Relaxed structures from a DFT study of these cases:
- MoF6 adsorbed on a full inhibitor layer of butylphosphonic acid (bound by BuPO3H2 + OH* → PC4H10O3* + H2O; 3.4 per nm²) on amorphous SiO2 with 4.1 OH per nm²
- the reaction [C4H9O3P]H* + MoF6 → [C4H9O3P]MoF5* + HF at a full inhibitor layer of butylphosphonic acid (bound by BuPO3H2 + OH* → PC4H10O3* + H2O; 3.4 per nm²) on amorphous SiO2 with 4.1 OH per nm²
- the reaction MoF6 → MoF5* + F* at a full inhibitor layer of butylphosphonic acid (bound by BuPO3H2 + OH* → PC4H10O3* + H2O; 3.4 per nm²) on amorphous SiO2 with 4.1 OH per nm²
- the reaction O-H* + MoF6 → O-MoF5* + HF at a full inhibitor layer of butylphosphonic acid (bound by BuPO3H2 + OH* → PC4H10O3* + H2O; 3.4 per nm²) on amorphous SiO2 with 4.1 OH per nm²
- MoF6 adsorbed on a full inhibitor layer of butylphosphonic acid (bound by BuPO3H2 + OH* → PC4H10O3* + H2O; 3.4 per nm²), less one molecule per cell, on amorphous SiO2 with 4.1 OH per nm²
- the reaction [C4H9O3P]H* + MoF6 → [C4H9O3P]MoF5* + HF at a full inhibitor layer of butylphosphonic acid (bound by BuPO3H2 + OH* → PC4H10O3* + H2O; 3.4 per nm²), less one molecule per cell, on amorphous SiO2 with 4.1 OH per nm²
- the reaction O-H* + MoF6 → O-MoF5* + HF at a full inhibitor layer of butylphosphonic acid (bound by BuPO3H2 + OH* → PC4H10O3* + H2O; 3.4 per nm²), less one molecule per cell, on amorphous SiO2 with 4.1 OH per nm²
- the reaction MoF6 → MoF5* + F* at a full inhibitor layer of butylphosphonic acid (bound by BuPO3H2 + OH* → PC4H10O3* + H2O; 3.4 per nm²), less one molecule per cell, on amorphous SiO2 with 4.1 OH per nm²

They can include metastable forms and reference structures, such as a clean host or a free molecule. Learned potentials proposed many of the starting structures, and made any amorphous part.

A slab (C16H48O68P4Si29), relaxed in r2SCAN+rVV10 with the first 34 atoms held:
165
Lattice="12.0481 0 0 -0.1842 12.0409 0 0 0 30" pbc="T T F"
H 6.495 8.504 6
H 1.397 2.37 6.221
H 5.891 4.253 6.189
H 11.44 11.547 6.236
O 0.269 11.591 6.618
O 0.771 2.226 6.933
O 8.161 3.645 7.092
H 10.633 4.226 7.212
Si 6.606 3.958 7.436
Si 6.571 8.685 7.449
Si 0.771 0.764 7.654
O 7.192 10.182 7.744
H 2.94 4.14 7.884
Si 9.444 3.98 8.027
O 5.941 2.668 8.148
O 7.549 7.546 8.092
O 5.076 8.57 8.086
O 2.237 0.405 8.21
O 6.488 5.182 8.481
O 9.145 0.083 8.704
O 11.695 0.874 8.784
O 9.067 5.368 8.81
O 3.884 10.753 8.875
O 9.703 2.679 8.951
Si 7.654 6.183 8.968
Si 7.948 10.878 9.001
Si 3.326 0.06 9.346
Si 10.2 1.178 9.301
Si 4.285 9.267 9.312
O 8.806 9.659 9.647
O 2.968 8.441 9.835
O 6.863 11.426 10.101
O 5.329 9.28 10.562
O 2.308 11.819 10.685
Si 3.005 4.3 9.329
O 3.009 5.895 9.461
O 4.471 1.164 9.659
Si 5.355 2.519 9.662
O 4.374 3.747 9.987
O 1.794 3.601 10.149
O 7.318 6.459 10.52
Si 2.856 7.023 10.575
O 6.517 2.636 10.802
O 10.331 1.099 10.902
Si 9.189 9.48 11.216
O 1.416 6.801 11.287
O 11.715 3.285 11.531
O 10.67 10.024 11.473
O 4.141 7.03 11.577
Si 1.283 3.318 11.664
O 9.011 7.972 11.744
Si 7.086 11.484 11.711
O 9.022 3.166 11.789
Si 10.446 2.368 11.916
Si 4.983 8.39 11.917
Si 7.587 2.435 12
Si 7.681 7.067 11.967
Si 2.006 0.296 12.132
O 7.928 0.864 12.055
O 8.168 10.363 12.107
O 1.95 1.928 12.206
O 0.322 11.816 12.344
O 6.416 7.941 12.523
O 1.675 4.576 12.639
Si 1.163 6.12 12.741
O 5.849 11.31 12.736
Si 11.432 10.593 12.774
O 3.991 9.245 12.865
O 8.04 5.915 13.022
O 11.679 6.169 13.3
O 0.261 9.337 13.28
O 2.748 11.62 13.256
O 10.772 1.804 13.382
O 7.03 2.767 13.505
O 1.925 7.162 13.747
H 5.683 4.254 13.876
Si 3.365 10.282 13.947
O 10.39 11.213 13.876
O 5.308 5.121 14.11
Si 1.131 8.471 14.337
Si 10.316 0.693 14.443
Si 5.943 11.279 14.397
Si 8.536 5.63 14.534
H 7.969 10.312 14.488
O 9.173 4.163 14.595
O 8.761 0.962 14.751
Si 7.404 1.841 14.83
H 4.512 7.462 14.758
O 6.223 0.753 14.93
Si 11.287 6.492 14.861
O 2.259 9.502 14.858
O 7.105 10.289 14.909
O 4.541 10.71 14.948
O 9.692 6.702 14.992
O 0.029 7.842 15.359
H 9.56 3.918 15.495
O 7.258 5.874 15.537
P 5.688 5.596 15.577
O 11.866 5.258 15.745
O 11.224 0.906 15.762
C 4.876 7.187 15.751
H 5.62 7.934 16.041
O 7.406 2.772 16.146
H 0.785 11.019 16.299
O 5.311 4.643 16.638
H 3.109 6.237 16.557
H 3.078 7.995 16.598
H 11.362 10.106 16.63
C 3.719 7.124 16.759
O 10.202 3.735 16.897
P 11.481 4.475 17.082
C 0.012 10.834 17.051
P 11.335 0.322 17.245
H 5.202 3.122 17.413
O 0.666 3.598 17.377
P 7.161 2.445 17.696
H 0.41 2.63 17.672
O 9.738 11.905 17.671
O 5.603 2.318 17.828
H 7.678 4.748 17.844
H 2.709 10.607 17.758
H 9.144 0.502 17.865
O 7.836 1.198 18.121
O 12.017 1.323 18.105
H 10.485 6.351 18.112
H 0.198 6.435 18.155
C 4.166 7.113 18.218
C 11.392 5.77 18.319
H 0.755 9.232 18.281
C 0.667 10.323 18.343
H 4.975 6.39 18.35
H 4.57 8.099 18.477
H 1.972 12.022 18.488
C 7.691 3.924 18.56
C 2.046 10.934 18.568
H 8.734 3.754 18.83
H 2.653 5.743 18.935
H 2.175 7.444 19.01
C 3.013 6.754 19.146
H 0.02 10.527 19.203
H 5.802 4.41 19.479
H 7.378 6.346 19.729
C 6.843 4.267 19.783
C 11.392 5.263 19.76
H 10.576 4.547 19.907
H 0.27 4.712 19.947
C 2.647 10.561 19.915
H 2.717 9.477 20.035
H 3.65 10.975 20.028
H 3.305 6.798 20.196
H 6.847 3.435 20.494
C 7.349 5.533 20.465
H 10.335 6.96 20.548
H 0.031 7.113 20.604
H 2.032 10.945 20.733
H 8.384 5.379 20.791
C 11.257 6.406 20.759
H 5.459 6.128 21.334
C 6.488 5.942 21.651
H 6.86 6.851 22.124
C 11.253 5.922 22.201
H 6.463 5.155 22.408
H 10.422 5.235 22.382
H 0.128 5.389 22.438
H 11.156 6.753 22.901

A slab (C16H48O68P4Si29), relaxed in r2SCAN+rVV10 with the first 34 atoms held:
165
Lattice="12.0481 0 0 -0.1842 12.0409 0 0 0 30" pbc="T T F"
H 6.495 8.504 6
H 1.397 2.37 6.221
H 5.891 4.253 6.189
H 11.44 11.547 6.236
O 0.269 11.591 6.618
O 0.771 2.226 6.933
O 8.161 3.645 7.092
H 10.633 4.226 7.212
Si 6.606 3.958 7.436
Si 6.571 8.685 7.449
Si 0.771 0.764 7.654
O 7.192 10.182 7.744
H 2.94 4.14 7.884
Si 9.444 3.98 8.027
O 5.941 2.668 8.148
O 7.549 7.546 8.092
O 5.076 8.57 8.086
O 2.237 0.405 8.21
O 6.488 5.182 8.481
O 9.145 0.083 8.704
O 11.695 0.874 8.784
O 9.067 5.368 8.81
O 3.884 10.753 8.875
O 9.703 2.679 8.951
Si 7.654 6.183 8.968
Si 7.948 10.878 9.001
Si 3.326 0.06 9.346
Si 10.2 1.178 9.301
Si 4.285 9.267 9.312
O 8.806 9.659 9.647
O 2.968 8.441 9.835
O 6.863 11.426 10.101
O 5.329 9.28 10.562
O 2.308 11.819 10.685
Si 3 4.306 9.335
O 2.992 5.9 9.487
O 4.471 1.166 9.661
Si 5.356 2.521 9.664
O 4.372 3.75 9.985
O 1.791 3.613 10.166
O 7.324 6.457 10.523
Si 2.844 7.033 10.6
O 6.521 2.643 10.804
O 10.348 1.1 10.9
Si 9.203 9.475 11.208
O 1.417 6.808 11.343
O 10.702 9.997 11.407
O 11.734 3.278 11.586
O 4.134 7.045 11.597
Si 1.302 3.331 11.689
O 9.022 7.97 11.747
Si 7.106 11.492 11.706
O 9.046 3.164 11.777
Si 10.461 2.352 11.936
Si 4.984 8.402 11.924
O 7.955 0.87 12.032
Si 7.609 2.439 11.989
Si 7.689 7.067 11.968
Si 2.014 0.315 12.127
O 8.185 10.365 12.1
O 1.987 1.946 12.219
O 0.314 11.865 12.306
O 6.426 7.953 12.513
O 1.702 4.583 12.673
Si 11.477 10.587 12.69
O 5.872 11.343 12.74
Si 1.182 6.124 12.805
O 4.011 9.273 12.879
O 8.028 5.921 13.036
O 0.412 9.384 13.13
O 2.751 11.644 13.256
O 10.763 1.747 13.395
O 11.718 6.128 13.42
O 7.082 2.769 13.505
O 1.937 7.186 13.799
O 10.384 11.134 13.776
H 5.766 4.273 13.969
Si 3.378 10.315 13.953
O 5.318 5.096 14.232
Si 1.163 8.546 14.297
Si 10.31 0.582 14.408
H 7.941 10.266 14.405
Si 5.958 11.312 14.398
O 9.378 4.219 14.479
Si 8.621 5.619 14.515
O 8.761 0.895 14.73
Si 7.447 1.835 14.827
Si 11.278 6.632 14.921
H 5.84 7.92 14.903
O 2.284 9.544 14.881
O 7.113 10.301 14.893
O 4.553 10.758 14.947
O 6.238 0.779 14.962
O 9.672 6.791 14.962
H 9.875 3.784 15.232
H 4.2 7.35 15.235
O -0.048 8.06 15.259
P 5.783 5.675 15.634
O 7.37 5.702 15.571
C 5.226 7.369 15.619
O 11.203 0.559 15.761
H 1.392 2.241 16.036
O 7.478 2.833 16.092
O 11.809 5.612 16.073
O 10.607 2.938 16.31
H 3.62 1.107 16.447
P 11.33 1.751 16.835
O 5.283 4.924 16.811
H 7.38 8.514 16.86
H 4.894 9.052 16.883
H 1.365 11.864 16.919
C 1.035 1.933 17.028
O 1.935 6.438 17.032
C 5.285 8.038 16.997
H 2.636 5.783 17.162
C 1.798 0.704 17.521
C 3.304 0.943 17.485
P 0.497 5.894 17.474
H 0.95 8.877 17.503
H 10.788 7.504 17.641
C 6.684 8.11 17.604
H 3.663 10.89 17.595
P 7.548 2.656 17.687
H 1.176 2.788 17.692
H 5.633 3.558 17.683
H 4.613 7.516 17.684
H 7.033 7.1 17.846
H 9.423 4.067 17.872
H 7.904 4.98 17.858
H 3.534 1.867 18.023
H 4.985 12.002 17.984
O 8.167 1.368 18.083
O 6.051 2.766 18.126
H 10.883 9.977 18.081
C 3.911 11.834 18.087
H 9.745 1.226 18.2
O 10.759 1.187 18.167
C 11.696 7.299 18.218
C 8.406 4.103 18.277
O 0.546 4.696 18.317
C 0.443 8.59 18.426
H 1.488 0.482 18.546
H 6.435 10.005 18.629
C 6.714 8.974 18.857
C 11.589 9.734 18.885
H 0.155 10.627 19.023
H 11.36 6.911 19.18
H 1.227 8.41 19.168
H 3.692 11.724 19.152
H 7.71 8.993 19.305
H 6.016 8.598 19.61
C 8.427 4.17 19.807
H 8.968 6.249 19.808
H 10.327 5.14 19.967
H 10.099 8.639 20.043
H 8.808 3.228 20.215
H 7.407 4.287 20.184
C 10.823 9.447 20.171
C 9.298 5.322 20.295
H 10.271 10.328 20.5
H 11.503 9.156 20.977
C 9.255 5.495 21.807
H 8.237 5.695 22.149
H 9.886 6.326 22.13
H 9.605 4.594 22.315

A slab (C16F5H47MoO68P4Si29), relaxed in r2SCAN+rVV10 with the first 34 atoms held:
170
Lattice="12.0481 0 0 -0.1842 12.0409 0 0 0 30" pbc="T T F"
H 6.495 8.504 6
H 1.397 2.37 6.221
H 5.891 4.253 6.189
H 11.44 11.547 6.236
O 0.269 11.591 6.618
O 0.771 2.226 6.933
O 8.161 3.645 7.092
H 10.633 4.226 7.212
Si 6.606 3.958 7.436
Si 6.571 8.685 7.449
Si 0.771 0.764 7.654
O 7.192 10.182 7.744
H 2.94 4.14 7.884
Si 9.444 3.98 8.027
O 5.941 2.668 8.148
O 7.549 7.546 8.092
O 5.076 8.57 8.086
O 2.237 0.405 8.21
O 6.488 5.182 8.481
O 9.145 0.083 8.704
O 11.695 0.874 8.784
O 9.067 5.368 8.81
O 3.884 10.753 8.875
O 9.703 2.679 8.951
Si 7.654 6.183 8.968
Si 7.948 10.878 9.001
Si 3.326 0.06 9.346
Si 10.2 1.178 9.301
Si 4.285 9.267 9.312
O 8.806 9.659 9.647
O 2.968 8.441 9.835
O 6.863 11.426 10.101
O 5.329 9.28 10.562
O 2.308 11.819 10.685
Si 3 4.309 9.337
O 2.972 5.901 9.502
O 4.469 1.17 9.664
Si 5.357 2.525 9.666
O 4.376 3.758 9.983
O 1.796 3.603 10.166
O 7.31 6.471 10.513
Si 2.831 7.037 10.614
O 6.522 2.649 10.811
O 10.359 1.106 10.898
Si 9.207 9.477 11.206
O 1.413 6.799 11.379
O 10.709 9.993 11.402
O 11.743 3.292 11.593
O 4.127 7.052 11.605
Si 1.313 3.332 11.693
O 9.02 7.972 11.741
Si 7.114 11.497 11.706
O 9.056 3.173 11.777
Si 10.471 2.36 11.93
Si 4.984 8.405 11.926
O 7.969 0.876 12.014
Si 7.62 2.444 11.987
Si 7.683 7.072 11.956
Si 2.024 0.316 12.129
O 8.196 10.372 12.1
O 1.989 1.943 12.223
O 0.33 11.853 12.315
O 6.425 7.955 12.517
O 1.734 4.573 12.678
Si 11.492 10.573 12.685
O 5.892 11.359 12.755
Si 1.217 6.109 12.853
O 4.02 9.289 12.877
O 8.03 5.901 12.993
O 0.423 9.363 13.118
O 2.773 11.659 13.257
O 10.771 1.746 13.383
O 7.108 2.754 13.514
O 11.787 6.065 13.554
O 1.979 7.202 13.804
O 10.406 11.117 13.779
H 5.846 4.161 14.023
Si 3.399 10.331 13.955
O 5.347 4.958 14.276
Si 1.195 8.553 14.29
Si 10.327 0.572 14.388
H 7.954 10.246 14.409
Si 5.982 11.316 14.413
O 9.385 4.294 14.518
Si 8.614 5.689 14.489
O 8.778 0.865 14.71
Si 7.482 1.823 14.836
O 9.658 6.892 14.869
H 5.586 7.852 14.931
O 2.295 9.569 14.878
O 7.131 10.299 14.904
O 6.264 0.781 14.99
Si 11.25 6.683 14.975
O 4.574 10.762 14.954
H 9.939 3.884 15.237
H 4.021 7.044 15.15
O -0.002 8.076 15.275
O 7.357 5.848 15.519
C 5.001 7.217 15.604
O 11.215 0.582 15.739
P 5.783 5.615 15.653
H 1.609 2.039 15.825
O 7.591 2.826 16.088
O 10.907 3.049 16.209
O 11.543 5.782 16.32
H 1.358 11.709 16.436
H 3.835 0.775 16.677
P 11.516 1.802 16.735
C 1.251 1.76 16.822
H 4.283 8.801 16.835
O 5.466 4.837 16.866
O 1.996 5.896 16.871
C 4.846 7.873 16.978
H 6.825 8.72 16.969
C 1.78 0.378 17.233
H 8.251 5.023 17.405
P 0.635 6.001 17.402
C 3.281 0.347 17.52
H 1.588 2.545 17.501
H 4.237 7.22 17.609
H 11.884 8.206 17.603
H 3.404 11.338 17.575
P 7.72 2.736 17.689
H 5.776 3.538 17.733
C 6.167 8.194 17.668
H 6.671 7.257 17.933
H 1.243 0.04 18.125
O 10.986 1.352 18.122
O 8.438 1.514 18.123
H 9.584 4.119 18.122
H 9.965 1.404 18.192
O 6.239 2.76 18.171
C 8.502 4.278 18.162
C 0.222 7.483 18.325
H 2.17 8.39 18.346
O 0.308 4.814 18.469
H 5.52 10.007 18.66
C 3.668 1.053 18.813
H 3.505 2.131 18.751
C 5.965 9.042 18.918
H 4.725 0.908 19.032
H 11.45 7.243 19.007
H 8.534 6.831 19.112
C 1.417 8.077 19.074
H 0.479 9.998 19.306
H 6.908 9.243 19.428
C 8.05 4.781 19.535
H 6.966 4.929 19.523
H 5.296 8.551 19.628
H 3.08 0.674 19.652
F 1.055 2.511 19.732
H 1.897 7.322 19.704
H 9.811 5.945 19.922
C 8.729 6.095 19.901
C 0.993 9.262 19.934
H 2.918 10.257 19.916
F 2.316 4.753 20.117
Mo 0.563 4.204 20.214
F 10.871 3.627 20.332
H 8.259 4.031 20.303
C 2.175 9.909 20.638
H 0.258 8.925 20.673
F 0.048 5.859 20.861
C 8.262 6.637 21.243
H 7.183 6.812 21.24
H 1.864 10.768 21.234
H 2.669 9.199 21.306
H 8.753 7.581 21.487
F 0.857 3.752 21.97
H 8.484 5.929 22.045

A slab (C16H48O68P4Si29), relaxed in r2SCAN+rVV10 with the first 34 atoms held:
165
Lattice="12.0481 0 0 -0.1842 12.0409 0 0 0 30" pbc="T T F"
H 6.495 8.504 6
H 1.397 2.37 6.221
H 5.891 4.253 6.189
H 11.44 11.547 6.236
O 0.269 11.591 6.618
O 0.771 2.226 6.933
O 8.161 3.645 7.092
H 10.633 4.226 7.212
Si 6.606 3.958 7.436
Si 6.571 8.685 7.449
Si 0.771 0.764 7.654
O 7.192 10.182 7.744
H 2.94 4.14 7.884
Si 9.444 3.98 8.027
O 5.941 2.668 8.148
O 7.549 7.546 8.092
O 5.076 8.57 8.086
O 2.237 0.405 8.21
O 6.488 5.182 8.481
O 9.145 0.083 8.704
O 11.695 0.874 8.784
O 9.067 5.368 8.81
O 3.884 10.753 8.875
O 9.703 2.679 8.951
Si 7.654 6.183 8.968
Si 7.948 10.878 9.001
Si 3.326 0.06 9.346
Si 10.2 1.178 9.301
Si 4.285 9.267 9.312
O 8.806 9.659 9.647
O 2.968 8.441 9.835
O 6.863 11.426 10.101
O 5.329 9.28 10.562
O 2.308 11.819 10.685
Si 3 4.308 9.334
O 2.993 5.902 9.482
O 4.47 1.166 9.661
Si 5.353 2.522 9.66
O 4.372 3.752 9.985
O 1.792 3.613 10.163
O 7.349 6.443 10.534
Si 2.838 7.031 10.598
O 6.531 2.645 10.783
O 10.349 1.108 10.902
Si 9.204 9.485 11.208
O 1.407 6.79 11.333
O 10.696 10.027 11.408
O 11.742 3.286 11.591
O 4.131 7.043 11.592
Si 1.312 3.335 11.69
O 9.034 7.98 11.75
Si 7.102 11.499 11.703
O 9.049 3.173 11.777
Si 10.467 2.363 11.936
Si 4.991 8.394 11.921
O 7.947 0.878 12.04
Si 7.609 2.451 11.975
Si 7.713 7.061 11.978
Si 2.019 0.317 12.129
O 8.178 10.368 12.1
O 1.996 1.947 12.214
O 0.319 11.873 12.329
O 6.435 7.938 12.506
O 1.729 4.585 12.669
Si 11.451 10.615 12.706
O 5.861 11.346 12.725
Si 1.202 6.124 12.814
O 4.027 9.271 12.88
O 8.09 5.941 13.066
O 0.352 9.399 13.178
O 2.767 11.645 13.247
O 10.758 1.77 13.401
O 7.05 2.809 13.472
O 11.765 6.087 13.494
O 1.956 7.232 13.752
O 10.336 11.175 13.764
H 5.777 4.358 13.885
Si 3.391 10.317 13.948
O 5.36 5.204 14.129
Si 1.164 8.558 14.299
H 7.943 10.293 14.348
Si 10.269 0.619 14.411
Si 5.956 11.333 14.381
O 9.339 4.173 14.548
Si 8.646 5.611 14.556
O 8.731 0.981 14.739
Si 7.393 1.885 14.805
O 6.201 0.809 14.916
H 5.886 8.018 14.88
O 2.287 9.559 14.873
O 7.143 10.361 14.879
O 4.566 10.755 14.945
Si 11.344 6.594 15.002
O 9.735 6.726 15.045
H 4.231 7.444 15.144
H 9.884 3.775 15.284
O 0.009 8.033 15.304
O 7.36 5.737 15.576
P 5.773 5.752 15.556
C 5.245 7.453 15.559
O 11.13 0.555 15.775
O 7.344 2.888 16.066
O 11.877 5.601 16.174
O 10.73 2.954 16.391
H 1.47 2.049 16.536
O 2.264 5.972 16.463
O 5.177 4.998 16.692
H 3.054 5.474 16.737
H 0.984 11.555 16.726
H 3.451 0.52 16.944
P 11.25 1.67 16.929
H 7.324 8.664 16.86
H 4.81 9.077 16.868
C 5.256 8.082 16.957
P 0.951 5.658 17.317
C 0.925 1.569 17.357
C 1.428 0.14 17.585
H 5.511 3.68 17.632
H 9.293 4.072 17.642
H 4.608 7.502 17.619
H 0.213 7.929 17.645
C 6.641 8.209 17.583
P 7.393 2.702 17.659
C 2.939 0.086 17.812
H 7.038 7.213 17.806
H 3.06 11.075 17.844
O 7.935 1.377 18.044
H 7.824 5.003 17.974
H 9.471 1.185 18.128
O 5.907 2.895 18.103
O 1.032 4.441 18.125
O 10.485 1.108 18.16
H 1.076 2.209 18.225
C 8.366 4.087 18.224
C 0.611 7.136 18.281
H 2.571 8.012 18.291
H 0.728 11.754 18.453
H 6.27 10.062 18.644
C 6.606 9.044 18.856
H 3.181 1.864 19.041
H 11.873 6.851 18.987
C 1.853 7.632 19.025
C 3.39 0.794 19.081
H 4.465 0.685 19.234
H 7.593 9.114 19.316
H 10.601 4.968 19.513
H 2.34 6.797 19.542
H 0.985 9.532 19.508
H 5.923 8.611 19.591
C 8.693 4.028 19.717
H 9.279 6.096 19.8
H 3.444 9.752 19.923
H 2.875 0.385 19.955
H 9.125 3.053 19.962
C 1.532 8.735 20.023
C 9.686 5.121 20.096
H 7.777 4.126 20.309
C 2.783 9.308 20.672
H 0.855 8.345 20.791
H 3.348 8.531 21.193
H 2.538 10.084 21.398
C 10.017 5.126 21.581
H 10.741 5.905 21.828
H 10.444 4.168 21.886
H 9.123 5.301 22.183
